Relaxed structures from a DFT study of interstitial H at the threading edge (a-type) dislocation in SiC (P63mc)

They can include metastable forms and reference structures, such as a clean host or a free molecule. Learned potentials proposed many of the starting structures, and made any amorphous part.

The defect in the dipole's cell (C240HSi240, charge +1), relaxed in r2SCAN:
481
Lattice="13.9724 -16.1839 0.0157 16.7774 16.1839 -0.0009 0 0 10.0766" pbc="T T T"
Si 7.484 -5.982 0.006
Si 3.012 -3.275 0.007
Si 8.901 -3.334 0.01
Si 11.845 -3.201 0.008
Si 9.938 -0.523 0.007
Si 23.377 -0.295 0.015
Si 4.054 2.113 0.011
Si 7.644 2.103 0.023
Si 9.006 4.922 0.001
Si 21.188 5.182 0.011
Si 19.655 7.717 0.004
Si 18.177 10.339 0.002
Si 16.819 13.042 0.001
Si 4.808 -0.775 0.078
Si 7.111 -0.803 0.112
C 18.687 -0.099 1.793
C 14.855 -13.964 1.9
C 10.434 -11.255 1.891
C 13.502 -11.275 1.899
C 16.634 -11.306 1.908
C 8.998 -8.604 1.885
C 12.039 -8.608 1.894
C 15.118 -8.587 1.901
C 18.237 -8.552 1.906
C 21.333 -8.523 1.909
C 7.483 -6.018 1.878
C 10.502 -5.969 1.888
C 13.528 -5.907 1.896
C 16.615 -5.843 1.898
C 19.763 -5.7 1.911
C 22.898 -5.731 1.903
C 5.959 -3.477 1.85
C 8.905 -3.369 1.885
C 3.027 -3.27 1.889
C 11.847 -3.226 1.897
C 14.877 -3.166 1.898
C 18.004 -3.055 1.903
C 24.636 -3.075 1.904
C 21.393 -2.874 1.889
C 7.295 -0.76 1.938
C 4.679 -0.683 1.928
C 1.845 -0.494 1.876
C 10.024 -0.544 1.886
C 12.949 -0.454 1.888
C 15.925 -0.387 1.886
C 26.57 -0.414 1.898
C 29.609 -0.445 1.898
C 23.527 -0.322 1.897
C 4.112 2.101 1.898
C 7.503 2.062 1.905
C 10.765 2.218 1.894
C 28.528 2.25 1.893
C 13.861 2.303 1.882
C 25.509 2.302 1.884
C 16.816 2.419 1.862
C 19.729 2.545 1.862
C 22.6 2.46 1.87
C 5.821 4.826 1.894
C 8.974 4.897 1.901
C 12.095 4.982 1.891
C 15.147 5.044 1.882
C 24.196 5.013 1.881
C 18.157 5.096 1.877
C 21.184 5.112 1.883
C 22.724 7.634 1.88
C 10.467 7.685 1.892
C 13.562 7.702 1.887
C 16.614 7.711 1.883
C 19.655 7.68 1.881
C 21.203 10.207 1.876
C 18.182 10.323 1.884
C 12.062 10.389 1.887
C 15.144 10.373 1.886
C 16.826 13.027 1.888
C 13.777 13.06 1.888
H 20.981 0.083 2.114
Si 13.225 -14.86 2.528
Si 11.929 -12.162 2.527
Si 15.025 -12.181 2.525
Si 10.502 -9.496 2.526
Si 13.568 -9.495 2.527
Si 16.674 -9.487 2.527
Si 19.791 -9.498 2.526
Si 8.999 -6.868 2.525
Si 5.948 -6.831 2.524
Si 12.028 -6.842 2.526
Si 15.091 -6.788 2.526
Si 18.215 -6.701 2.527
Si 21.327 -6.661 2.529
Si 4.452 -4.257 2.516
Si 7.453 -4.302 2.517
Si 10.417 -4.218 2.523
Si 13.402 -4.124 2.525
Si 16.496 -4.045 2.525
Si 26.155 -4.01 2.532
Si 22.983 -3.909 2.533
Si 19.72 -3.819 2.54
Si 5.978 -1.776 2.512
Si 8.723 -1.625 2.522
Si 3.196 -1.508 2.535
Si 11.554 -1.441 2.521
Si 14.518 -1.382 2.515
Si 17.562 -1.296 2.514
Si 24.974 -1.302 2.53
Si 28.032 -1.348 2.53
Si 5.716 0.976 2.472
Si 9.273 1.177 2.505
Si 2.38 1.255 2.506
Si 12.419 1.323 2.512
Si 15.441 1.399 2.509
Si 23.964 1.444 2.532
Si 26.947 1.356 2.528
Si 18.335 1.578 2.496
Si 4.214 3.919 2.502
Si 7.418 3.902 2.501
Si 10.585 4.025 2.51
Si 13.67 4.097 2.513
Si 25.659 4.069 2.525
Si 16.682 4.176 2.511
Si 22.664 4.207 2.531
Si 19.68 4.271 2.528
Si 8.927 6.734 2.516
Si 12.032 6.786 2.516
Si 15.097 6.815 2.518
Si 18.132 6.835 2.521
Si 21.184 6.832 2.526
Si 24.234 6.751 2.524
Si 19.669 9.406 2.522
Si 10.483 9.507 2.516
Si 13.592 9.485 2.517
Si 16.646 9.467 2.52
Si 15.269 12.143 2.519
Si 18.275 12.073 2.522
Si 17.077 14.802 2.517
Si 21.954 -1.147 2.576
Si 21.135 1.718 2.627
C 5.957 -1.867 4.329
C 13.27 -14.866 4.427
C 11.948 -12.17 4.422
C 15.043 -12.185 4.425
C 10.509 -9.506 4.417
C 13.577 -9.5 4.422
C 16.68 -9.489 4.429
C 19.794 -9.511 4.435
C 9.001 -6.881 4.408
C 12.028 -6.853 4.417
C 5.945 -6.842 4.404
C 15.091 -6.791 4.426
C 18.218 -6.704 4.434
C 21.328 -6.67 4.436
C 4.446 -4.287 4.388
C 7.455 -4.333 4.393
C 10.414 -4.245 4.406
C 13.385 -4.136 4.419
C 16.487 -4.04 4.429
C 26.172 -4.014 4.433
C 22.979 -3.914 4.444
C 19.73 -3.808 4.443
C 8.751 -1.702 4.402
C 3.238 -1.531 4.408
C 11.518 -1.469 4.414
C 14.489 -1.402 4.41
C 28.077 -1.36 4.425
C 17.582 -1.301 4.398
C 25.002 -1.305 4.424
C 21.974 -1.213 4.399
C 5.663 1.057 4.417
C 9.251 1.177 4.423
C 2.417 1.258 4.418
C 12.372 1.311 4.418
C 26.988 1.346 4.422
C 15.396 1.383 4.412
C 23.995 1.426 4.416
C 18.297 1.577 4.397
C 21.125 1.585 4.411
C 4.217 3.927 4.412
C 7.41 3.874 4.415
C 10.573 4.012 4.415
C 13.654 4.08 4.414
C 25.671 4.057 4.418
C 16.669 4.16 4.408
C 22.666 4.186 4.409
C 19.667 4.253 4.405
C 8.921 6.719 4.418
C 24.235 6.743 4.409
C 12.027 6.775 4.416
C 15.093 6.804 4.411
C 18.125 6.825 4.405
C 21.179 6.822 4.403
C 19.666 9.393 4.4
C 10.483 9.498 4.42
C 13.597 9.478 4.414
C 16.65 9.459 4.407
C 15.292 12.134 4.41
C 18.292 12.062 4.401
C 17.126 14.786 4.412
Si 14.886 -13.971 5.048
Si 10.448 -11.263 5.047
Si 13.516 -11.282 5.045
Si 16.64 -11.312 5.041
Si 9 -8.612 5.046
Si 12.042 -8.618 5.045
Si 15.119 -8.594 5.045
Si 18.237 -8.568 5.046
Si 21.332 -8.542 5.047
Si 7.479 -6.037 5.044
Si 10.495 -5.986 5.045
Si 13.517 -5.918 5.045
Si 16.606 -5.851 5.047
Si 19.762 -5.728 5.045
Si 5.954 -3.525 5.047
Si 8.894 -3.426 5.05
Si 3.052 -3.286 5.036
Si 11.815 -3.245 5.043
Si 14.843 -3.18 5.044
Si 4.792 -0.703 5.003
Si 12.88 -0.466 5.048
Si 15.845 -0.373 5.048
Si 26.624 -0.42 5.049
Si 23.55 -0.316 5.042
Si 7.489 2.018 5.039
Si 4.112 2.113 5.024
Si 10.736 2.212 5.038
Si 28.563 2.241 5.049
Si 13.819 2.293 5.042
Si 22.6 2.434 5.047
Si 19.732 2.524 5.048
Si 5.819 4.81 5.031
Si 8.963 4.871 5.028
Si 12.082 4.97 5.034
Si 15.135 5.036 5.039
Si 24.202 5.007 5.047
Si 18.149 5.094 5.044
Si 21.181 5.102 5.038
Si 22.721 7.626 5.043
Si 10.467 7.669 5.034
Si 13.563 7.695 5.037
Si 16.614 7.708 5.039
Si 19.653 7.674 5.04
Si 21.2 10.193 5.041
Si 18.192 10.317 5.037
Si 12.074 10.384 5.037
Si 15.158 10.368 5.037
Si 16.86 13.019 5.037
Si 13.813 13.056 5.035
Si 22.907 -5.753 5.052
Si 17.99 -3.069 5.051
Si 24.667 -3.071 5.051
Si 21.417 -2.915 5.071
Si 7.266 -1.025 5.1
Si 9.951 -0.561 5.064
Si 1.922 -0.504 5.058
Si 29.671 -0.453 5.055
Si 18.674 -0.058 5.099
Si 25.538 2.292 5.052
Si 16.779 2.416 5.052
C 14.873 -13.965 6.942
C 13.508 -11.27 6.935
C 16.631 -11.303 6.937
C 10.443 -11.25 6.932
C 9.005 -8.585 6.925
C 12.041 -8.598 6.932
C 15.117 -8.584 6.938
C 18.236 -8.568 6.944
C 21.333 -8.537 6.946
C 7.485 -6.004 6.918
C 10.494 -5.95 6.926
C 13.52 -5.898 6.934
C 16.612 -5.844 6.943
C 19.753 -5.729 6.945
C 5.954 -3.502 6.908
C 8.869 -3.353 6.915
C 3.044 -3.283 6.905
C 11.811 -3.22 6.927
C 14.855 -3.163 6.933
C 17.998 -3.066 6.942
C 24.61 -3.061 6.946
C 5.133 -0.785 6.876
C 6.77 -0.808 6.89
C 2.043 -0.509 6.94
C 9.798 -0.548 6.941
C 12.858 -0.463 6.932
C 29.69 -0.451 6.942
C 15.893 -0.406 6.923
C 26.615 -0.418 6.938
C 18.929 -0.303 6.891
C 23.567 -0.333 6.918
C 4.112 2.117 6.927
C 7.58 2.094 6.937
C 10.786 2.233 6.934
C 28.55 2.248 6.937
C 13.864 2.3 6.931
C 25.526 2.301 6.936
C 16.854 2.375 6.929
C 22.63 2.533 6.907
C 19.739 2.57 6.908
C 5.83 4.804 6.933
C 8.991 4.908 6.923
C 12.104 4.991 6.926
C 15.159 5.038 6.925
C 24.207 5.045 6.925
C 18.158 5.113 6.92
C 21.183 5.162 6.906
C 10.468 7.691 6.929
C 13.567 7.708 6.927
C 16.616 7.723 6.921
C 19.65 7.703 6.915
C 22.725 7.662 6.918
C 21.199 10.217 6.914
C 18.186 10.333 6.917
C 12.059 10.4 6.93
C 15.151 10.383 6.924
C 16.854 13.031 6.92
C 13.789 13.066 6.924
C 22.882 -5.723 6.951
C 21.314 -2.858 6.962
Si 4.581 -2.494 7.547
Si 20.118 0.891 7.549
Si 16.527 -13.107 7.57
Si 13.364 -13.048 7.569
Si 11.993 -10.37 7.566
Si 15.085 -10.388 7.566
Si 18.229 -10.425 7.567
Si 8.966 -10.319 7.567
Si 7.49 -7.718 7.565
Si 10.521 -7.707 7.566
Si 13.566 -7.69 7.565
Si 16.66 -7.668 7.566
Si 19.776 -7.603 7.567
Si 22.877 -7.579 7.57
Si 5.958 -5.185 7.565
Si 8.961 -5.099 7.568
Si 11.964 -5.006 7.563
Si 15.019 -4.965 7.563
Si 18.13 -4.885 7.563
Si 24.496 -4.86 7.567
Si 21.313 -4.766 7.569
Si 7.341 -2.548 7.571
Si 10.241 -2.33 7.565
Si 13.247 -2.255 7.561
Si 16.32 -2.197 7.56
Si 26.27 -2.189 7.568
Si 19.508 -2.072 7.55
Si 23.092 -2.075 7.568
Si 3.761 0.342 7.568
Si 8.082 0.34 7.587
Si 0.571 0.447 7.561
Si 11.219 0.457 7.569
Si 14.27 0.523 7.566
Si 25.177 0.54 7.568
Si 28.224 0.481 7.571
Si 17.263 0.618 7.563
Si 22.335 0.835 7.552
Si 5.838 2.932 7.57
Si 9.117 3.098 7.558
Si 12.265 3.2 7.56
Si 27.082 3.172 7.569
Si 15.304 3.268 7.564
Si 24.133 3.317 7.566
Si 18.251 3.388 7.564
Si 21.197 3.472 7.557
Si 7.386 5.782 7.554
Si 10.515 5.869 7.554
Si 13.608 5.924 7.557
Si 22.717 5.95 7.564
Si 16.641 5.975 7.56
Si 19.661 5.99 7.562
Si 21.192 8.506 7.561
Si 12.022 8.602 7.555
Si 15.1 8.614 7.557
Si 18.146 8.591 7.558
Si 19.731 11.157 7.557
Si 13.641 11.287 7.555
Si 16.71 11.262 7.556
Si 18.429 13.901 7.556
Si 15.391 13.96 7.554
C 8.953 -10.316 9.449
C 7.492 -7.703 9.444
C 5.962 -5.155 9.436
C 4.524 -2.479 9.43
C 7.4 -2.504 9.436
C 3.572 0.371 9.436
C 8.282 0.38 9.443
C 11.334 0.479 9.45
C 17.413 0.616 9.432
C 22.041 0.838 9.446
C 20.403 0.877 9.443
C 15.349 3.28 9.443
C 24.097 3.315 9.44
C 18.293 3.383 9.432
C 21.2 3.515 9.425
C 16.655 5.976 9.445
C 19.665 6.003 9.441
C 22.72 5.965 9.442
C 21.196 8.517 9.442
C 15.099 8.619 9.45
C 18.142 8.596 9.446
C 19.718 11.162 9.446
C 16.692 11.271 9.45
C 18.379 13.913 9.447
C 15.341 13.968 9.449
C 14.443 -15.723 9.46
C 16.498 -13.096 9.473
C 13.326 -13.037 9.463
C 11.979 -10.361 9.458
C 15.074 -10.379 9.467
C 18.23 -10.422 9.474
C 10.522 -7.698 9.453
C 13.568 -7.678 9.462
C 16.665 -7.658 9.467
C 19.776 -7.586 9.474
C 22.877 -7.57 9.474
C 8.979 -5.081 9.45
C 11.981 -4.988 9.459
C 15.038 -4.948 9.462
C 18.144 -4.867 9.467
C 24.482 -4.853 9.468
C 21.314 -4.757 9.475
C 10.294 -2.304 9.454
C 13.302 -2.236 9.459
C 16.374 -2.177 9.462
C 26.22 -2.184 9.467
C 19.56 -2.053 9.474
C 23.039 -2.081 9.47
C 14.373 0.536 9.452
C 25.048 0.55 9.461
C 28.139 0.49 9.462
C 5.844 2.894 9.468
C 9.152 3.116 9.465
C 12.309 3.215 9.456
C 27.043 3.183 9.454
C 7.388 5.788 9.461
C 10.528 5.882 9.458
C 13.623 5.933 9.45
C 12.02 8.61 9.453
C 13.623 11.295 9.451
Si 14.823 -13.96 10.087
Si 13.488 -11.264 10.085
Si 16.615 -11.298 10.088
Si 10.424 -11.24 10.084
Si 8.997 -8.578 10.083
Si 12.035 -8.591 10.084
Si 15.112 -8.578 10.084
Si 18.234 -8.563 10.085
Si 21.333 -8.529 10.087
Si 10.501 -5.943 10.083
Si 13.528 -5.887 10.082
Si 16.619 -5.836 10.079
Si 19.753 -5.728 10.086
Si 22.887 -5.725 10.08
Si 5.955 -3.437 10.065
Si 14.887 -3.147 10.081
Si 18.024 -3.05 10.077
Si 24.591 -3.051 10.083
Si 21.329 -2.892 10.064
Si 1.912 -0.497 10.07
Si 12.944 -0.445 10.079
Si 15.99 -0.385 10.075
Si 26.522 -0.405 10.087
Si 29.609 -0.441 10.088
Si 19.113 -0.259 10.08
Si 10.838 2.247 10.079
Si 13.917 2.316 10.073
Si 25.475 2.313 10.081
Si 28.501 2.256 10.085
Si 16.911 2.392 10.062
Si 22.569 2.52 10.073
Si 19.815 2.558 10.068
Si 5.83 4.804 10.071
Si 12.123 5.004 10.075
Si 24.19 5.045 10.081
Si 15.178 5.052 10.074
Si 18.184 5.117 10.077
Si 10.476 7.699 10.072
Si 13.571 7.718 10.074
Si 16.621 7.728 10.077
Si 22.729 7.674 10.081
Si 21.204 10.239 10.08
Si 12.053 10.408 10.07
Si 15.141 10.391 10.075
Si 13.759 13.077 10.074

The defect in the dipole's cell (C240HSi240, net moment 1 μB), relaxed in r2SCAN:
481
Lattice="13.9724 -16.1839 0.0157 16.7774 16.1839 -0.0009 0 0 10.0766" pbc="T T T"
Si 3.011 -3.274 0.006
Si 8.902 -3.335 0.009
Si 11.849 -3.2 0.008
Si 9.942 -0.523 0.007
Si 19.142 -0.254 0.041
Si 23.363 -0.294 0.027
Si 4.051 2.113 0.01
Si 7.645 2.102 0.022
Si 22.563 2.515 0.009
Si 21.186 5.178 0.013
Si 16.816 13.043 0
Si 4.808 -0.774 0.077
Si 7.112 -0.804 0.111
C 5.959 -3.477 1.85
C 18.812 -0.12 1.848
C 14.851 -13.964 1.899
C 10.429 -11.254 1.89
C 13.498 -11.274 1.897
C 16.631 -11.306 1.907
C 8.994 -8.604 1.885
C 12.037 -8.608 1.893
C 15.117 -8.586 1.9
C 18.236 -8.553 1.905
C 21.332 -8.526 1.907
C 7.482 -6.018 1.877
C 10.501 -5.969 1.887
C 13.529 -5.905 1.895
C 16.617 -5.84 1.898
C 19.764 -5.702 1.909
C 22.894 -5.728 1.902
C 8.906 -3.37 1.885
C 3.026 -3.268 1.888
C 11.848 -3.226 1.896
C 14.88 -3.165 1.898
C 18.008 -3.05 1.904
C 24.629 -3.076 1.901
C 21.383 -2.855 1.899
C 7.297 -0.763 1.936
C 4.679 -0.682 1.927
C 1.843 -0.494 1.874
C 10.027 -0.545 1.886
C 12.955 -0.455 1.89
C 15.945 -0.388 1.894
C 26.56 -0.415 1.897
C 29.605 -0.445 1.896
C 23.51 -0.319 1.901
C 4.109 2.101 1.896
C 7.501 2.061 1.904
C 10.767 2.217 1.894
C 28.523 2.25 1.891
C 13.866 2.303 1.884
C 25.504 2.304 1.882
C 16.827 2.411 1.863
C 22.578 2.447 1.877
C 19.745 2.534 1.863
C 5.819 4.824 1.892
C 8.973 4.895 1.9
C 12.096 4.981 1.891
C 15.15 5.042 1.882
C 24.186 5.009 1.882
C 18.161 5.094 1.878
C 21.182 5.113 1.883
C 22.722 7.635 1.879
C 10.466 7.684 1.891
C 13.562 7.701 1.886
C 16.614 7.712 1.883
C 19.654 7.681 1.88
C 21.202 10.208 1.875
C 18.181 10.324 1.883
C 12.06 10.389 1.885
C 15.142 10.374 1.885
C 16.824 13.028 1.886
C 13.773 13.06 1.886
Si 13.218 -14.86 2.526
Si 11.922 -12.163 2.525
Si 15.021 -12.181 2.523
Si 10.499 -9.497 2.525
Si 13.566 -9.494 2.526
Si 16.673 -9.486 2.525
Si 19.79 -9.498 2.524
Si 8.998 -6.869 2.524
Si 5.947 -6.832 2.523
Si 12.028 -6.841 2.525
Si 15.094 -6.784 2.525
Si 18.218 -6.697 2.526
Si 21.327 -6.658 2.527
Si 4.451 -4.257 2.515
Si 7.454 -4.302 2.516
Si 10.419 -4.218 2.522
Si 13.407 -4.121 2.524
Si 16.504 -4.035 2.525
Si 26.146 -4.008 2.53
Si 22.964 -3.886 2.528
Si 19.73 -3.809 2.535
Si 5.978 -1.776 2.511
Si 8.726 -1.625 2.521
Si 3.195 -1.507 2.533
Si 11.561 -1.44 2.52
Si 14.535 -1.377 2.516
Si 17.607 -1.274 2.514
Si 24.944 -1.303 2.526
Si 28.022 -1.347 2.528
Si 5.711 0.977 2.471
Si 9.276 1.177 2.505
Si 2.375 1.256 2.505
Si 12.426 1.322 2.513
Si 15.454 1.396 2.511
Si 23.949 1.445 2.522
Si 26.935 1.355 2.526
Si 18.362 1.563 2.49
Si 4.211 3.92 2.5
Si 7.418 3.901 2.5
Si 10.587 4.024 2.51
Si 13.674 4.095 2.514
Si 25.65 4.068 2.522
Si 16.689 4.169 2.511
Si 22.649 4.183 2.53
Si 19.687 4.25 2.525
Si 8.926 6.734 2.514
Si 24.228 6.745 2.523
Si 12.031 6.785 2.516
Si 15.098 6.813 2.517
Si 18.132 6.831 2.52
Si 21.182 6.827 2.525
Si 19.668 9.405 2.521
Si 10.478 9.51 2.514
Si 13.589 9.485 2.516
Si 16.644 9.467 2.519
Si 15.264 12.145 2.517
Si 18.273 12.074 2.521
Si 17.072 14.803 2.515
Si 21.796 -0.989 2.568
Si 21.118 1.548 2.607
C 5.958 -1.865 4.328
C 13.265 -14.865 4.425
C 11.944 -12.171 4.42
C 15.039 -12.185 4.423
C 10.507 -9.506 4.416
C 13.575 -9.5 4.421
C 16.679 -9.489 4.427
C 19.792 -9.512 4.433
C 9.001 -6.879 4.407
C 12.029 -6.852 4.416
C 5.945 -6.839 4.403
C 15.092 -6.789 4.425
C 18.218 -6.706 4.433
C 21.329 -6.674 4.434
C 4.445 -4.284 4.388
C 7.455 -4.332 4.392
C 10.417 -4.244 4.406
C 13.389 -4.134 4.419
C 16.493 -4.035 4.429
C 26.173 -4.017 4.431
C 22.992 -3.938 4.44
C 19.738 -3.816 4.441
C 8.753 -1.703 4.401
C 3.238 -1.528 4.407
C 11.522 -1.468 4.415
C 14.495 -1.4 4.412
C 28.073 -1.36 4.423
C 17.592 -1.29 4.404
C 25 -1.317 4.418
C 21.902 -1.206 4.439
C 5.657 1.058 4.416
C 9.252 1.176 4.422
C 2.412 1.26 4.416
C 12.373 1.31 4.419
C 26.979 1.345 4.42
C 15.394 1.384 4.415
C 23.979 1.419 4.411
C 18.282 1.602 4.394
C 21.095 1.628 4.412
C 4.215 3.928 4.41
C 7.409 3.873 4.414
C 10.572 4.011 4.415
C 13.653 4.08 4.414
C 25.665 4.055 4.416
C 16.663 4.169 4.408
C 22.664 4.191 4.407
C 19.655 4.275 4.402
C 8.921 6.717 4.417
C 24.234 6.746 4.409
C 12.027 6.772 4.416
C 15.091 6.807 4.411
C 18.12 6.835 4.404
C 21.178 6.827 4.402
C 19.665 9.397 4.399
C 10.486 9.488 4.419
C 13.597 9.478 4.413
C 16.648 9.464 4.407
C 15.29 12.136 4.409
C 18.291 12.065 4.401
C 17.123 14.788 4.411
H 21.173 -0.494 4.852
Si 14.879 -13.97 5.046
Si 10.44 -11.266 5.045
Si 13.511 -11.283 5.043
Si 16.636 -11.312 5.04
Si 8.997 -8.612 5.044
Si 12.04 -8.618 5.044
Si 15.118 -8.592 5.043
Si 18.236 -8.566 5.044
Si 21.332 -8.541 5.045
Si 7.479 -6.037 5.043
Si 10.496 -5.986 5.044
Si 13.518 -5.916 5.044
Si 16.61 -5.846 5.045
Si 22.914 -5.758 5.046
Si 19.764 -5.724 5.043
Si 5.954 -3.524 5.046
Si 8.896 -3.426 5.049
Si 3.051 -3.284 5.035
Si 11.82 -3.244 5.043
Si 14.85 -3.176 5.043
Si 24.664 -3.081 5.048
Si 4.793 -0.701 5.002
Si 12.888 -0.466 5.048
Si 15.859 -0.373 5.049
Si 26.614 -0.424 5.045
Si 23.555 -0.334 5.03
Si 7.49 2.017 5.038
Si 4.107 2.114 5.022
Si 10.739 2.211 5.038
Si 28.554 2.239 5.047
Si 13.823 2.292 5.043
Si 25.52 2.287 5.048
Si 22.573 2.431 5.035
Si 19.725 2.547 5.038
Si 5.818 4.811 5.03
Si 8.964 4.87 5.027
Si 12.084 4.968 5.034
Si 15.135 5.038 5.039
Si 24.194 5.006 5.044
Si 18.145 5.103 5.041
Si 21.177 5.101 5.034
Si 22.719 7.626 5.041
Si 10.468 7.667 5.032
Si 13.562 7.695 5.036
Si 16.612 7.712 5.038
Si 19.651 7.675 5.039
Si 21.199 10.194 5.04
Si 18.191 10.318 5.036
Si 12.073 10.382 5.035
Si 15.156 10.37 5.036
Si 16.857 13.02 5.036
Si 13.809 13.056 5.033
Si 18.002 -3.058 5.05
Si 21.454 -2.95 5.056
Si 7.269 -1.026 5.099
Si 9.956 -0.562 5.063
Si 1.919 -0.504 5.056
Si 29.665 -0.454 5.053
Si 18.672 -0.023 5.1
Si 16.776 2.424 5.053
C 14.869 -13.965 6.941
C 13.505 -11.27 6.934
C 16.629 -11.303 6.935
C 10.439 -11.25 6.931
C 9.004 -8.584 6.924
C 12.04 -8.598 6.931
C 15.116 -8.583 6.936
C 18.235 -8.568 6.943
C 21.333 -8.539 6.945
C 7.485 -6.003 6.917
C 10.494 -5.95 6.926
C 13.521 -5.897 6.934
C 16.614 -5.842 6.942
C 19.754 -5.731 6.944
C 22.883 -5.728 6.948
C 5.954 -3.501 6.907
C 8.87 -3.353 6.915
C 3.043 -3.281 6.904
C 11.814 -3.219 6.926
C 14.859 -3.161 6.933
C 18.002 -3.064 6.943
C 24.609 -3.063 6.944
C 5.133 -0.784 6.875
C 6.771 -0.809 6.889
C 2.041 -0.508 6.938
C 9.801 -0.548 6.94
C 12.861 -0.463 6.932
C 29.686 -0.451 6.94
C 15.897 -0.403 6.927
C 26.609 -0.419 6.935
C 18.927 -0.296 6.893
C 23.563 -0.336 6.911
C 4.108 2.117 6.926
C 7.58 2.093 6.936
C 10.787 2.233 6.934
C 28.545 2.248 6.935
C 13.864 2.3 6.932
C 25.52 2.301 6.933
C 16.852 2.378 6.933
C 22.626 2.537 6.902
C 19.732 2.581 6.905
C 5.829 4.803 6.931
C 8.99 4.906 6.923
C 12.103 4.99 6.926
C 15.157 5.039 6.926
C 24.205 5.047 6.923
C 18.154 5.119 6.919
C 21.18 5.165 6.904
C 10.468 7.689 6.928
C 13.565 7.708 6.926
C 16.613 7.726 6.921
C 19.648 7.706 6.914
C 22.724 7.664 6.917
C 21.198 10.219 6.913
C 18.185 10.335 6.916
C 12.058 10.399 6.929
C 15.149 10.385 6.923
C 16.852 13.032 6.919
C 13.786 13.066 6.922
C 21.32 -2.868 6.955
Si 4.58 -2.494 7.546
Si 22.333 0.839 7.545
Si 20.115 0.902 7.545
Si 16.523 -13.107 7.569
Si 13.358 -13.048 7.567
Si 11.989 -10.37 7.565
Si 15.082 -10.387 7.564
Si 18.228 -10.425 7.566
Si 8.961 -10.321 7.566
Si 7.488 -7.719 7.564
Si 10.519 -7.707 7.565
Si 13.565 -7.69 7.564
Si 16.661 -7.666 7.564
Si 19.777 -7.602 7.565
Si 22.877 -7.579 7.569
Si 5.957 -5.185 7.564
Si 8.961 -5.1 7.568
Si 11.965 -5.006 7.563
Si 15.022 -4.962 7.563
Si 18.134 -4.881 7.564
Si 24.494 -4.861 7.566
Si 21.315 -4.764 7.571
Si 7.342 -2.548 7.57
Si 10.244 -2.331 7.564
Si 13.252 -2.254 7.561
Si 16.326 -2.194 7.562
Si 26.264 -2.19 7.566
Si 19.512 -2.065 7.551
Si 23.087 -2.077 7.568
Si 3.759 0.342 7.566
Si 8.084 0.339 7.586
Si 0.566 0.447 7.559
Si 11.224 0.456 7.569
Si 14.278 0.522 7.568
Si 25.167 0.538 7.567
Si 28.216 0.48 7.569
Si 17.271 0.619 7.574
Si 5.837 2.932 7.568
Si 9.118 3.097 7.557
Si 12.268 3.199 7.56
Si 27.073 3.171 7.566
Si 15.306 3.268 7.566
Si 24.124 3.316 7.565
Si 18.249 3.392 7.567
Si 21.193 3.471 7.557
Si 7.386 5.782 7.552
Si 10.516 5.868 7.553
Si 13.609 5.924 7.557
Si 22.713 5.949 7.563
Si 16.64 5.976 7.561
Si 19.66 5.989 7.561
Si 21.19 8.506 7.56
Si 12.021 8.602 7.554
Si 15.099 8.615 7.557
Si 18.144 8.591 7.557
Si 19.73 11.157 7.556
Si 13.638 11.288 7.554
Si 16.707 11.263 7.555
Si 18.427 13.902 7.555
Si 15.387 13.961 7.553
C 8.95 -10.315 9.448
C 7.49 -7.702 9.444
C 5.962 -5.154 9.435
C 8.979 -5.081 9.45
C 4.524 -2.478 9.429
C 7.4 -2.505 9.435
C 3.57 0.371 9.434
C 8.283 0.379 9.442
C 11.337 0.479 9.45
C 17.426 0.617 9.442
C 22.04 0.838 9.437
C 20.405 0.881 9.432
C 15.351 3.28 9.445
C 24.091 3.315 9.439
C 18.293 3.387 9.433
C 21.199 3.515 9.424
C 16.654 5.978 9.445
C 19.664 6.005 9.44
C 22.717 5.966 9.44
C 21.195 8.519 9.442
C 15.097 8.62 9.449
C 18.141 8.598 9.445
C 19.717 11.164 9.446
C 13.62 11.295 9.45
C 16.691 11.272 9.449
C 18.377 13.914 9.446
C 15.339 13.969 9.448
C 14.441 -15.723 9.459
C 16.494 -13.097 9.472
C 13.323 -13.037 9.461
C 11.976 -10.361 9.457
C 15.072 -10.379 9.466
C 18.228 -10.423 9.473
C 10.521 -7.698 9.453
C 13.567 -7.678 9.461
C 16.664 -7.658 9.466
C 19.775 -7.589 9.473
C 22.876 -7.572 9.472
C 11.982 -4.988 9.458
C 15.039 -4.947 9.462
C 18.146 -4.866 9.467
C 24.48 -4.854 9.466
C 21.314 -4.759 9.477
C 10.295 -2.305 9.453
C 13.304 -2.236 9.459
C 16.378 -2.176 9.463
C 26.216 -2.184 9.466
C 19.567 -2.05 9.475
C 23.035 -2.082 9.47
C 14.378 0.536 9.455
C 25.043 0.549 9.46
C 28.135 0.489 9.46
C 5.842 2.892 9.466
C 9.152 3.115 9.465
C 12.31 3.215 9.456
C 27.038 3.183 9.452
C 7.387 5.786 9.459
C 10.527 5.88 9.458
C 13.623 5.933 9.451
C 12.019 8.609 9.452
Si 14.818 -13.96 10.085
Si 13.484 -11.263 10.084
Si 16.612 -11.298 10.086
Si 10.418 -11.241 10.083
Si 8.995 -8.579 10.083
Si 12.034 -8.591 10.082
Si 15.112 -8.577 10.082
Si 18.234 -8.562 10.083
Si 21.332 -8.53 10.086
Si 7.484 -5.982 10.082
Si 10.501 -5.943 10.082
Si 13.53 -5.886 10.081
Si 16.622 -5.832 10.08
Si 19.755 -5.727 10.086
Si 22.884 -5.723 10.082
Si 5.954 -3.438 10.065
Si 14.893 -3.144 10.082
Si 18.033 -3.043 10.079
Si 24.583 -3.049 10.083
Si 21.325 -2.886 10.079
Si 1.909 -0.496 10.068
Si 12.952 -0.444 10.081
Si 16.006 -0.381 10.083
Si 26.513 -0.404 10.087
Si 29.603 -0.44 10.087
Si 10.842 2.246 10.079
Si 13.923 2.315 10.075
Si 25.467 2.313 10.08
Si 28.494 2.255 10.083
Si 16.919 2.389 10.066
Si 19.816 2.556 10.078
Si 5.829 4.804 10.07
Si 9.006 4.921 10.077
Si 12.124 5.003 10.075
Si 24.183 5.042 10.083
Si 15.18 5.051 10.074
Si 18.184 5.115 10.08
Si 10.474 7.698 10.071
Si 13.57 7.717 10.073
Si 16.62 7.728 10.077
Si 19.654 7.716 10.081
Si 22.727 7.672 10.081
Si 21.202 10.239 10.079
Si 18.175 10.339 10.078
Si 12.049 10.409 10.07
Si 15.138 10.392 10.074
Si 13.753 13.078 10.073
